Relaxed point defects in Fe3VCo4 (R-3m)

Each is one defect in a periodic cell, named by the atoms that it adds and removes. Nearby atoms may have rearranged, and its site needn't be the most stable one. Unless it was free, the lattice is the bulk crystal's, which may come from another functional.

One V vacancy (Co44Fe33V10, net moment 175.9 μB), relaxed in r2SCAN:
87
Lattice="-8.0767 -2.3315 6.5675 -2.0192 -8.1604 -6.5675 8.0767 -6.9946 0" pbc="T T T"
Co -0.006 -9.323 -5.761
Fe 4.036 -13.987 -4.96
Fe 2.017 -10.491 -4.932
Co -0.007 -11.662 -4.11
Co 4.039 -11.651 -4.115
Co -2.021 -8.158 -4.107
Co 2.022 -8.157 -4.12
V 2.018 -12.825 -3.285
V -4.041 -9.331 -3.284
V 0.002 -9.324 -3.283
V 4.052 -9.307 -3.288
V -2.016 -5.824 -3.283
Co -2.02 -10.499 -2.453
Co 2.026 -10.488 -2.457
Co -4.036 -6.997 -2.461
Co 0.007 -6.991 -2.453
Co -0.003 -13.992 -2.448
Co 6.06 -10.486 -2.45
Fe 6.058 -8.128 -1.654
Fe -4.04 -11.682 -1.643
Fe 0.002 -11.658 -1.635
Fe 4.041 -11.659 -1.64
Fe -6.057 -8.164 -1.639
Fe -2.017 -8.162 -1.608
Fe 2.041 -8.148 -1.644
Fe 0.001 -4.662 -1.635
Co -6.068 -12.824 -0.811
Co -2.017 -12.823 -0.805
Co 2.025 -12.827 -0.807
Co -8.079 -9.322 -0.808
Co -4.041 -9.337 -0.808
Co 0.012 -9.327 -0.807
Co 4.043 -9.326 -0.811
Co -2.017 -5.825 -0.805
Co 2.016 -5.826 -0.805
Co -0.004 -2.329 -0.807
Fe -4.044 -13.997 -0.009
Fe 0.003 -13.986 0.005
Fe -6.06 -10.495 -0.005
Fe -2.013 -10.484 0.009
Fe 2.026 -10.493 -0.002
Fe -4.026 -7.007 0.005
Fe -0.007 -7.002 0.01
Fe 4.045 -6.988 -0.01
Fe -2.019 -3.497 0
Fe 2.013 -3.496 0.002
Co -2.016 -15.144 0.808
Co -4.04 -11.659 0.805
Co 0.011 -11.657 0.811
Co -6.055 -8.165 0.808
Co -2.016 -8.163 0.826
Co 2.022 -8.163 0.805
Co 6.056 -8.164 0.805
Co -4.034 -4.666 0.807
Co -0.005 -4.663 0.811
Co 4.027 -4.662 0.807
Fe -2.018 -12.799 1.643
Fe -8.078 -9.323 1.639
Fe 4.037 -9.327 1.635
Fe -6.035 -5.841 1.643
Fe 1.998 -5.841 1.644
Fe -0.003 -2.33 1.64
Fe -4.013 -9.314 1.651
Fe -0.02 -9.313 1.653
Fe -2.02 -5.861 1.654
Co 2.022 -10.497 2.45
Co -2.022 -3.504 2.45
Co -2.015 -10.478 2.455
Co -8.069 -6.988 2.459
Co -4.028 -7.002 2.454
Co -0.011 -7.002 2.457
Co 4.031 -6.998 2.453
V -0.006 -11.638 3.285
V -6.036 -8.158 3.286
V 1.998 -8.162 3.282
V -4.032 -4.683 3.283
V -0.013 -4.683 3.288
Co -4.028 -9.319 4.111
Co -0.01 -9.319 4.113
Co -6.061 -5.824 4.118
Co -2.023 -5.842 4.113
Co -4.046 -2.339 4.109
Fe -4.018 -7.008 4.915
Fe -0.026 -7.006 4.917
Fe -6.08 -3.485 4.924
Co -2.022 -8.158 5.741
Fe -0.012 -9.314 6.562

One Fe vacancy (Co44Fe32V11, net moment 171.4 μB), relaxed in r2SCAN:
87
Lattice="-8.0767 -2.3315 6.5675 -2.0192 -8.1604 -6.5675 8.0767 -6.9946 0" pbc="T T T"
Co 0.007 -9.309 -5.753
Fe 4.044 -13.976 -4.938
Fe 2.027 -10.489 -4.932
Co -2.031 -8.161 -4.172
Co 2.027 -15.14 -4.115
Co 4.077 -11.667 -4.106
Co 0.007 -11.605 -4.103
Co 2.039 -8.182 -4.144
V -2.016 -12.806 -3.294
V 2.029 -12.802 -3.284
V -4.009 -9.3 -3.273
V 4.041 -9.323 -3.28
V -0.025 -9.158 -3.228
V -1.897 -5.926 -3.226
Co 0.006 -13.972 -2.462
Co -6.05 -10.48 -2.462
Co -2.003 -10.469 -2.459
Co 2.012 -10.467 -2.458
Co 6.065 -10.504 -2.459
Co -4.02 -6.978 -2.457
Co -1.918 -8.091 -1.699
Fe 1.982 -8.114 -1.664
Fe 0.01 -4.709 -1.663
Fe -2.015 -15.144 -1.647
Fe -4.032 -11.643 -1.644
Fe 0.006 -11.64 -1.643
Fe 4.043 -11.645 -1.643
Fe 6.056 -8.158 -1.644
Fe -6.05 -8.149 -1.639
Co -6.053 -12.818 -0.809
Co -2.016 -12.81 -0.813
Co 2.024 -12.81 -0.809
Co -8.072 -9.316 -0.811
Co -4.026 -9.31 -0.813
Co 0.008 -9.339 -0.797
Co 4.037 -9.316 -0.81
Co -2.041 -5.801 -0.794
Co 2.036 -5.807 -0.781
Co 0.001 -2.329 -0.813
Fe -0.021 -6.994 -0.119
Fe -4.03 -13.986 -0.003
Fe 0.002 -13.985 -0.01
Fe -6.054 -10.48 -0.01
Fe -2.02 -10.467 -0.013
Fe 2.025 -10.477 -0.002
Fe -4.032 -6.996 -0.007
Fe 4.036 -6.988 -0.004
Fe -2.018 -3.483 -0.004
Fe 2.015 -3.482 0.001
Co -2.009 -15.152 0.81
Co -4.032 -11.651 0.802
Co 0.002 -11.648 0.803
Co -6.06 -8.156 0.803
Co 6.061 -8.151 0.802
Co -2.015 -8.146 0.793
Co 2.01 -8.142 0.796
Co -4.041 -4.654 0.807
Co -0.002 -4.662 0.795
Co 4.045 -4.65 0.807
Fe -2.021 -12.819 1.631
Fe -4.042 -9.311 1.633
Fe 0 -9.309 1.631
Fe 4.037 -9.31 1.634
Fe -6.058 -5.831 1.639
Fe -2.022 -5.824 1.634
Fe 2.017 -5.81 1.637
Fe 0.009 -2.327 1.628
Fe -8.062 -9.312 1.68
Co -2.02 -10.488 2.446
Co -8.093 -6.964 2.423
Co -0.002 -6.981 2.432
Co 2.017 -10.485 2.451
Co -4.068 -7.003 2.457
Co -2.019 -3.483 2.45
V -0.001 -11.658 3.284
V -6.199 -8.238 3.332
V -2.028 -8.153 3.272
V 2.021 -8.148 3.276
V -4.043 -4.661 3.282
Co -4.044 -9.323 4.111
Co -0.001 -9.318 4.103
Co -6.064 -5.827 4.114
Co -2.02 -5.819 4.109
Fe -4.048 -6.993 4.919
Fe -6.054 -3.49 4.931
Co -2.019 -8.153 5.753
Fe 0.007 -9.32 6.544

One Co vacancy (Co43Fe33V11, net moment 175.8 μB), relaxed in r2SCAN:
87
Lattice="-8.0767 -2.3315 6.5675 -2.0192 -8.1604 -6.5675 8.0767 -6.9946 0" pbc="T T T"
Fe 6.056 -15.153 -6.565
Co -0.001 -9.327 -5.758
Fe 4.04 -13.99 -4.933
Fe 2.023 -10.489 -4.931
Co 0.002 -11.657 -4.111
Co 4.04 -11.658 -4.114
Co -2.019 -8.161 -4.101
Co 2.025 -8.157 -4.114
V 2.023 -12.826 -3.281
V -4.032 -9.329 -3.28
V -0.001 -9.322 -3.279
V 4.038 -9.32 -3.288
V -2.018 -5.835 -3.278
Co 0.001 -13.988 -2.451
Co -6.059 -10.493 -2.454
Co 2.023 -10.493 -2.453
Co 6.058 -10.491 -2.453
Co -2.017 -10.487 -2.442
Co -4.033 -7 -2.445
Co -0.004 -6.997 -2.442
Fe -2.024 -15.151 -1.634
Fe -4.035 -11.662 -1.636
Fe 0.002 -11.66 -1.632
Fe 4.038 -11.661 -1.635
Fe -6.056 -8.158 -1.634
Fe 2.021 -8.156 -1.635
Fe 6.057 -8.155 -1.636
Fe 0.002 -4.665 -1.633
Fe -2.018 -8.162 -1.544
Co -6.059 -12.823 -0.808
Co -2.018 -12.812 -0.803
Co 2.03 -12.829 -0.802
Co -8.078 -9.324 -0.805
Co -4.054 -9.336 -0.816
Co 0.018 -9.335 -0.815
Co 4.039 -9.326 -0.807
Co -2.019 -5.812 -0.814
Co 2.009 -5.834 -0.803
Co -0.002 -2.33 -0.805
Fe -4.038 -13.985 -0.004
Fe 0.004 -13.985 0.003
Fe -6.058 -10.491 0.005
Fe 2.023 -10.495 0.006
Fe -2.018 -10.417 0.031
Fe -3.974 -7.033 0.031
Fe -0.064 -7.032 0.032
Fe 4.035 -6.995 -0.004
Fe -2.02 -3.497 0.005
Fe 2.015 -3.501 0.003
Co -2.019 -15.153 0.808
Co -4.033 -11.649 0.807
Co -0.004 -11.649 0.809
Co -6.05 -8.16 0.809
Co 2.01 -8.16 0.808
Co 6.057 -8.16 0.808
Co -4.034 -4.672 0.808
Co -0.005 -4.671 0.81
Co 4.039 -4.664 0.807
Fe -2.019 -12.821 1.635
Fe -8.075 -9.325 1.643
Fe -3.986 -9.294 1.613
Fe -0.054 -9.294 1.614
Fe 4.035 -9.328 1.636
Fe -2.02 -5.889 1.615
Fe -6.06 -5.827 1.634
Fe 2.018 -5.83 1.635
Fe 0 -2.334 1.644
Co -2.02 -10.504 2.471
Co 2.012 -10.488 2.452
Co -8.078 -6.994 2.456
Co -4.053 -6.986 2.471
Co 0.011 -6.986 2.472
Co 4.04 -6.996 2.454
Co -2.021 -3.503 2.454
V -2.021 -8.158 3.192
V 0 -11.652 3.28
V -6.058 -8.165 3.282
V 2.014 -8.163 3.28
V -4.039 -4.663 3.278
V -0.005 -4.66 3.284
Co -4.033 -9.322 4.106
Co -0.008 -9.32 4.108
Co -6.06 -5.828 4.116
Co -2.022 -5.834 4.105
Fe -4.04 -6.998 4.932
Fe -6.062 -3.495 4.93
Co -2.02 -8.159 5.736
